Relaxed structures: YOI on PtSeS

In the stack, the two sheets are strained by up to about 3% to share a cell.

The stack (I22O22Pt16S16Se16Y22), relaxed in r2SCAN+rVV10:
114
Lattice="12.7021 0 0 3.8618 13.7471 0 0 0 26.1574" pbc="T T F"
Se 5.378 0.271 6.969
Se 8.793 1.134 6.968
Se 12.212 1.994 6.967
Se 2.925 2.855 6.963
Se 6.345 3.712 6.96
Se 9.761 4.571 6.956
Se 13.182 5.429 6.956
Se 3.895 6.291 6.959
Se 7.313 7.151 6.964
Se 10.727 8.013 6.967
Se 14.144 8.871 6.971
Se 4.857 9.731 6.972
Se 8.275 10.588 6.975
Se 11.69 11.445 6.973
Se 15.108 12.3 6.972
Se 5.821 13.159 6.969
Pt 4.383 4.298 8.35
Pt 7.801 5.155 8.349
Pt 11.218 6.014 8.344
Pt 1.933 6.872 8.349
Pt 12.699 0.002 8.359
Pt 3.414 0.861 8.353
Pt 6.83 1.721 8.355
Pt 10.248 2.581 8.353
Pt 13.667 3.44 8.355
Pt 5.349 7.732 8.352
Pt 8.765 8.592 8.36
Pt 12.181 9.452 8.363
Pt 2.896 10.311 8.367
Pt 6.313 11.171 8.366
Pt 9.73 12.03 8.366
Pt 13.146 12.89 8.361
S 10.736 0.594 9.605
S 1.449 1.449 9.601
S 4.862 2.305 9.602
S 8.283 3.161 9.606
S 11.703 4.022 9.606
S 2.428 4.88 9.604
S 5.845 5.737 9.598
S 9.264 6.591 9.594
S 12.674 7.447 9.597
S 3.386 8.306 9.604
S 6.798 9.169 9.614
S 10.219 10.031 9.62
S 13.636 10.894 9.621
S 4.354 11.755 9.621
S 7.768 12.619 9.616
S 11.186 13.481 9.611
I 2.232 0.787 13.21
I 6.049 2.042 13.204
I 9.856 3.293 13.196
I 13.655 4.542 13.197
I 4.759 5.794 13.207
I 8.577 7.05 13.216
I 12.402 8.305 13.214
I 3.522 9.554 13.204
I 7.337 10.794 13.196
I 11.151 12.034 13.199
I 14.972 13.281 13.207
Y 8.568 0.794 15.097
Y 12.383 2.045 15.098
Y 3.497 3.294 15.099
Y 7.313 4.543 15.099
Y 11.129 5.792 15.099
Y 2.243 7.043 15.098
Y 6.058 8.294 15.098
Y 9.872 9.544 15.099
Y 13.687 10.793 15.098
Y 4.8 12.041 15.098
Y 8.614 13.291 15.097
O 0.311 0.17 16.169
O 6.662 0.169 16.155
O 4.125 1.42 16.17
O 10.476 1.419 16.154
O 1.589 2.67 16.154
O 7.942 2.67 16.171
O 5.404 3.918 16.155
O 11.755 3.918 16.171
O 2.869 5.169 16.17
O 9.221 5.168 16.154
O 6.684 6.418 16.169
O 13.036 6.418 16.155
O 4.149 7.668 16.155
O 10.5 7.667 16.17
O 7.963 8.918 16.157
O 14.316 8.917 16.169
O 5.429 10.168 16.169
O 11.779 10.169 16.158
O 9.243 11.417 16.169
O 15.594 11.417 16.158
O 6.709 12.666 16.157
O 13.059 12.667 16.169
Y 2.218 0.794 17.223
Y 6.033 2.044 17.223
Y 9.848 3.294 17.224
Y 13.664 4.544 17.224
Y 4.777 5.794 17.223
Y 8.592 7.044 17.222
Y 12.408 8.293 17.223
Y 3.521 9.543 17.223
Y 7.336 10.793 17.224
Y 11.151 12.042 17.224
Y 14.966 13.292 17.223
I 8.569 0.795 19.125
I 12.384 2.045 19.125
I 3.497 3.294 19.125
I 7.312 4.544 19.125
I 11.128 5.794 19.125
I 2.241 7.043 19.125
I 6.056 8.292 19.125
I 9.872 9.543 19.125
I 13.687 10.793 19.125
I 4.801 12.042 19.125
I 8.616 13.292 19.125
